Relaxed structures: P21212 Pd7Se4(100) on I-4 Ti3Ge(100)

1 cell of Pd7Se4(100) on 1 of Ti3Ge(100), with [001] along [001]; the film is strained by −1.1% and −3.5% in the plane and +4.0% along its normal. The learned potential PET-MAD placed the film on the substrate, for up to three pairs of terminations. DFT then relaxed up to 6 Å on each side of the interface, with the rest of the substrate held and the rest of the film rigid, and the same atoms of each slab alone.

The interface (12 Ge, 28 Pd, 16 Se and 36 Ti atoms), relaxed in r2SCAN+rVV10:
92
Lattice="5.1291 0 0 0 10.1844 0 0 0 43.2" pbc="T T F"
Ti 3.742 5.272 7.159
Ge 1.17 5.41 7.404
Ti 5.1 7.781 7.535
Ti 2.695 2.141 7.824
Ge 3.637 9.838 8.252
Ti 5.112 3.343 8.51
Ti 2.588 7.265 8.7
Ti 1.106 9.943 9.087
Ti 2.747 4.273 9.525
Ti 4.937 6.152 9.726
Ge 1.407 2.115 10.206
Ti 3.936 1.447 10.278
Ti 3.907 8.728 10.766
Ge 1.376 8.06 10.91
Ti 4.939 4 11.438
Ti 2.739 5.961 11.685
Ti 1.18 0.249 12.005
Ti 2.602 2.885 12.435
Ge 3.725 0.374 12.684
Ti 5.091 6.967 12.767
Ti 2.527 8.309 13.446
Ge 1.16 4.718 13.529
Ti 0.038 2.207 13.777
Ti 3.752 4.807 14.185
Ti 0.195 9.33 14.559
Ti 2.369 1.093 14.799
Ge 3.969 7.216 15.279
Ti 1.377 6.56 15.367
Ti 1.377 3.625 15.938
Ge 3.969 2.968 16.026
Ti 2.365 9.09 16.503
Ti 0.192 0.851 16.743
Ti 3.722 5.372 17.124
Ti 0.027 7.959 17.527
Ge 1.131 5.458 17.749
Ti 2.545 1.836 17.837
Ti 5.024 3.221 18.564
Ge 3.736 9.791 18.636
Ti 2.58 7.287 18.892
Ti 1.194 9.869 19.229
Ti 2.693 4.253 19.598
Ti 4.824 6.054 19.832
Ge 1.382 2.077 20.236
Ti 3.895 1.419 20.516
Ge 1.187 7.975 20.998
Ti 3.79 8.678 21.029
Ti 5.07 4.001 21.591
Ti 2.614 5.896 21.767
Pd 1.285 0.207 21.914
Pd 2.463 3.163 22.223
Pd 4.922 6.659 22.669
Se 4.496 1.881 22.954
Pd 2.51 8.211 23.124
Se 1.296 4.842 23.808
Pd 4.742 9.845 24.154
Se 2.125 0.013 24.463
Pd 1.203 2.267 24.676
Pd 3.05 6.218 24.8
Se 4.887 7.637 25.307
Pd 4.639 4.184 25.416
Se 2.939 2.712 26.372
Pd 3.15 9.015 26.419
Pd 4.718 1.143 26.767
Pd 1.401 7.059 27.034
Se 0.43 4.812 27.715
Pd 3.019 4.828 27.698
Se 1.359 9.987 27.739
Pd 1.428 2.542 28.327
Pd 4.775 8.573 28.574
Se 2.955 7.055 28.94
Pd 3.199 0.576 29.066
Pd 4.685 5.665 29.925
Se 4.934 1.962 30.047
Pd 3.115 3.478 30.421
Pd 1.334 7.628 30.664
Se 1.406 4.899 31.26
Se 2.279 9.894 31.308
Pd 4.829 9.894 31.29
Pd 1.378 1.987 31.935
Pd 3.161 6.217 32.201
Pd 4.794 4.007 32.633
Se 4.935 7.744 32.62
Se 3.115 2.505 33.555
Pd 3.062 9.101 33.575
Pd 4.821 0.906 33.969
Pd 1.477 7.065 34.316
Pd 3.173 4.799 34.779
Se 0.537 4.743 34.877
Pd 1.399 2.483 35.233
Se 1.533 10.127 35.246
Pd 4.773 8.57 35.554
Se 3.128 6.905 36.068

The strained slab of P21212 Pd7Se4(100) alone (28 Pd and 16 Se atoms), relaxed in r2SCAN+rVV10:
44
Lattice="5.1291 0 0 0 10.1844 0 0 0 26.88" pbc="T T F"
Pd 2.579 0.989 6.547
Se 5.037 1.634 6.784
Pd 4.653 5.753 7.301
Pd 3.393 3.379 7.452
Pd 1.35 7.653 7.859
Se 1.462 4.689 8.174
Pd 4.731 9.895 8.399
Se 2.218 9.832 8.51
Pd 1.285 2.042 8.846
Pd 2.997 6.108 9.366
Se 4.84 7.595 9.638
Pd 4.727 3.984 9.733
Se 2.898 2.613 10.651
Pd 3.181 9.053 10.682
Pd 4.736 1.124 11.04
Pd 1.361 7.093 11.354
Se 0.437 4.78 11.994
Pd 3.009 4.773 11.979
Se 1.341 9.935 11.999
Pd 1.394 2.51 12.621
Pd 4.74 8.54 12.867
Se 2.921 7.022 13.233
Pd 3.165 0.543 13.359
Pd 4.65 5.632 14.218
Se 4.899 1.929 14.341
Pd 3.08 3.445 14.715
Pd 1.299 7.596 14.957
Se 1.371 4.867 15.554
Se 2.244 9.861 15.602
Pd 4.794 9.861 15.583
Pd 1.343 1.954 16.228
Pd 3.127 6.184 16.494
Pd 4.76 3.974 16.927
Se 4.9 7.711 16.913
Se 3.081 2.473 17.849
Pd 3.028 9.068 17.869
Pd 4.787 0.873 18.262
Pd 1.442 7.032 18.61
Pd 3.138 4.766 19.073
Se 0.503 4.711 19.171
Pd 1.365 2.451 19.527
Se 1.499 10.094 19.54
Pd 4.739 8.538 19.848
Se 3.093 6.873 20.361

The interface (12 Ge, 28 Pd, 16 Se and 36 Ti atoms), relaxed in r2SCAN+rVV10:
92
Lattice="5.1291 0 0 0 10.1844 0 0 0 43.2" pbc="T T F"
Ge 3.887 2.988 7.103
Ti 1.266 3.464 7.24
Ti 2.197 9.28 7.91
Ti 5.127 0.922 8.167
Ti 3.764 5.325 8.335
Ge 1.182 5.601 8.65
Ti 5.084 7.938 8.797
Ti 2.499 1.835 9.044
Ti 5.113 3.283 9.709
Ge 3.662 9.783 9.879
Ti 2.595 7.296 10.021
Ti 1.129 9.914 10.471
Ti 2.734 4.289 10.757
Ti 4.942 6.16 10.981
Ge 1.415 2.163 11.541
Ti 3.957 1.49 11.633
Ti 3.939 8.691 12.214
Ge 1.399 8.039 12.284
Ti 4.934 3.999 12.756
Ti 2.76 5.946 12.995
Ti 1.188 0.285 13.369
Ti 2.602 2.885 13.777
Ge 3.725 0.374 14.025
Ti 5.091 6.967 14.108
Ti 2.527 8.309 14.787
Ge 1.16 4.718 14.87
Ti 0.038 2.207 15.119
Ti 3.752 4.807 15.527
Ti 0.195 9.33 15.9
Ti 2.369 1.093 16.14
Ge 3.984 7.195 16.615
Ti 1.39 6.558 16.724
Ti 1.375 3.619 17.255
Ge 3.96 2.987 17.374
Ti 2.364 9.047 17.797
Ti 0.232 0.89 18.035
Ti 3.768 5.406 18.533
Ti 0.025 7.999 18.871
Ge 1.221 5.453 19.114
Ti 2.488 1.985 19.261
Ge 3.715 9.94 19.777
Ti 5.022 3.249 19.854
Ti 2.533 7.382 20.257
Ti 1.186 9.899 20.64
Ti 4.955 6.082 21.078
Ti 2.617 4.293 21.207
Ge 1.303 2.048 21.635
Ti 3.863 1.413 21.817
Pd 4.029 8.764 21.921
Se 1.215 7.965 22.386
Pd 4.987 3.884 22.556
Pd 4.021 6.397 23.318
Pd 0.908 0.309 23.455
Se 2.05 5.038 23.699
Pd 2.498 2.605 23.751
Se 3.565 0.282 24.08
Pd 2.387 8.233 24.573
Pd 4.053 4.273 25.138
Pd 0.704 6.275 25.381
Se 0.724 2.727 25.565
Se 4.019 7.618 26.318
Pd 4.267 1.168 26.391
Pd 0.712 9.103 26.749
Pd 2.472 3.196 27.13
Se 2.463 0.258 27.705
Se 1.558 5.492 27.724
Pd 4.154 5.498 27.724
Pd 2.547 7.73 28.341
Pd 0.764 1.699 28.588
Se 4.074 3.217 28.954
Pd 4.317 9.696 29.08
Pd 0.674 4.607 29.939
Se 0.923 8.31 30.062
Pd 4.233 6.794 30.436
Pd 2.452 2.644 30.678
Pd 0.818 0.378 31.304
Se 3.397 0.378 31.323
Se 2.524 5.373 31.274
Pd 2.496 8.285 31.949
Pd 4.279 4.055 32.215
Se 0.924 2.528 32.634
Pd 0.783 6.265 32.648
Pd 4.18 1.171 33.589
Se 4.233 7.767 33.569
Pd 0.81 9.367 33.983
Pd 2.595 3.208 34.331
Pd 4.291 5.473 34.793
Se 1.655 5.529 34.891
Pd 2.517 7.789 35.247
Se 2.652 0.145 35.26
Pd 0.762 1.702 35.568
Se 4.246 3.367 36.082

The interface (12 Ge, 28 Pd, 16 Se and 36 Ti atoms), relaxed in r2SCAN+rVV10:
92
Lattice="5.1291 0 0 0 10.1844 0 0 0 43.2" pbc="T T F"
Ge 3.887 2.988 7.157
Ti 1.266 3.464 7.294
Ti 2.197 9.28 7.965
Ti 5.127 0.922 8.221
Ti 3.764 5.325 8.389
Ge 1.182 5.601 8.704
Ti 5.084 7.938 8.851
Ti 2.499 1.835 9.098
Ti 5.113 3.283 9.763
Ge 3.662 9.783 9.933
Ti 2.595 7.296 10.075
Ti 1.129 9.914 10.525
Ti 2.734 4.289 10.811
Ti 4.942 6.16 11.035
Ge 1.415 2.163 11.595
Ti 3.957 1.49 11.687
Ge 1.399 8.039 12.338
Ti 3.939 8.691 12.269
Ti 4.934 3.999 12.81
Ti 2.76 5.946 13.049
Ti 1.188 0.285 13.423
Ti 2.602 2.885 13.831
Ge 3.725 0.374 14.08
Ti 5.091 6.967 14.162
Ti 2.527 8.309 14.841
Ge 1.16 4.718 14.924
Ti 0.038 2.207 15.173
Ti 3.752 4.807 15.581
Ti 0.195 9.33 15.955
Ti 2.369 1.093 16.194
Ge 3.97 7.206 16.675
Ti 1.372 6.562 16.771
Ti 1.374 3.636 17.329
Ge 3.96 2.993 17.418
Ti 2.344 9.028 17.875
Ti 0.243 0.909 18.055
Ti 3.724 5.405 18.57
Ti 0.013 7.973 18.952
Ge 1.154 5.502 19.166
Ti 2.508 1.988 19.331
Ge 3.722 9.925 19.827
Ti 5.038 3.225 19.897
Ti 2.515 7.443 20.346
Ti 1.134 10.085 20.585
Ti 2.646 4.319 21.05
Ti 5.01 6.017 21.318
Ge 1.323 2.194 21.73
Pd 4.555 8.589 21.839
Ti 3.76 1.342 21.936
Pd 2.457 6.242 22.575
Pd 4.915 3.864 22.725
Se 2.299 9.453 22.805
Se 0.155 6.883 23.73
Pd 1.843 1.703 24.145
Se 4.421 1.686 24.284
Pd 0.291 9.528 24.461
Pd 3.738 5.37 24.793
Se 1.743 4.065 25.136
Pd 2.031 7.554 25.234
Se 3.729 9.017 26.241
Pd 3.447 2.725 26.323
Pd 1.912 0.347 26.67
Pd 0.195 4.608 26.959
Pd 3.648 6.853 27.537
Se 0.152 1.728 27.604
Se 1.125 6.868 27.563
Pd 0.101 9.137 28.216
Pd 1.888 3.11 28.466
Se 3.701 4.631 28.829
Pd 3.463 0.925 28.953
Pd 1.965 6.016 29.816
Se 1.723 9.724 29.932
Pd 3.536 8.206 30.305
Pd 0.19 4.052 30.553
Pd 1.811 1.793 31.168
Se 4.355 1.81 31.223
Se 0.119 6.785 31.158
Pd 0.13 9.683 31.786
Pd 3.498 5.458 32.107
Se 1.713 3.936 32.525
Pd 1.88 7.679 32.525
Pd 3.571 2.608 33.508
Se 3.605 9.129 33.462
Pd 1.814 0.492 33.692
Pd 0.075 4.633 34.245
Pd 3.516 6.891 34.709
Se 1.028 6.956 34.774
Se 0.149 1.62 35.112
Pd 0.155 9.207 35.227
Pd 1.934 3.24 35.591
Pd 3.157 0.854 35.958
Se 3.637 4.838 36.069

The strained slab of P21212 Pd7Se4(100) alone (28 Pd and 16 Se atoms), relaxed in r2SCAN+rVV10:
44
Lattice="5.1291 0 0 0 10.1844 0 0 0 26.88" pbc="T T F"
Se 1.788 9.99 6.727
Pd 2.208 5.985 6.836
Pd 3.494 8.375 7.205
Pd 0.24 4.124 7.529
Se 0.157 6.809 7.752
Pd 1.921 1.805 8.146
Se 4.414 1.908 8.069
Pd 0.212 9.74 8.545
Pd 3.636 5.587 9.038
Pd 1.907 7.751 9.293
Se 1.824 4.076 9.36
Pd 3.525 2.611 10.321
Se 3.722 9.107 10.301
Pd 1.893 0.403 10.713
Pd 0.144 4.611 11.02
Se 1.077 6.929 11.579
Pd 3.616 6.933 11.609
Se 0.175 1.754 11.678
Pd 0.106 9.182 12.267
Pd 1.893 3.155 12.517
Se 3.706 4.676 12.88
Pd 3.468 0.969 13.004
Pd 1.971 6.06 13.867
Se 1.729 9.769 13.983
Pd 3.541 8.25 14.356
Pd 0.196 4.096 14.604
Pd 1.816 1.837 15.219
Se 0.124 6.83 15.21
Se 4.36 1.855 15.274
Pd 0.135 9.727 15.838
Pd 3.504 5.502 16.158
Se 1.718 3.98 16.576
Pd 1.885 7.724 16.576
Se 3.61 9.174 17.513
Pd 3.576 2.653 17.559
Pd 1.819 0.536 17.743
Pd 0.081 4.678 18.296
Pd 3.522 6.935 18.76
Se 1.033 7.001 18.825
Se 0.154 1.665 19.163
Pd 0.16 9.251 19.279
Pd 1.939 3.285 19.642
Pd 3.163 0.898 20.009
Se 3.643 4.882 20.12
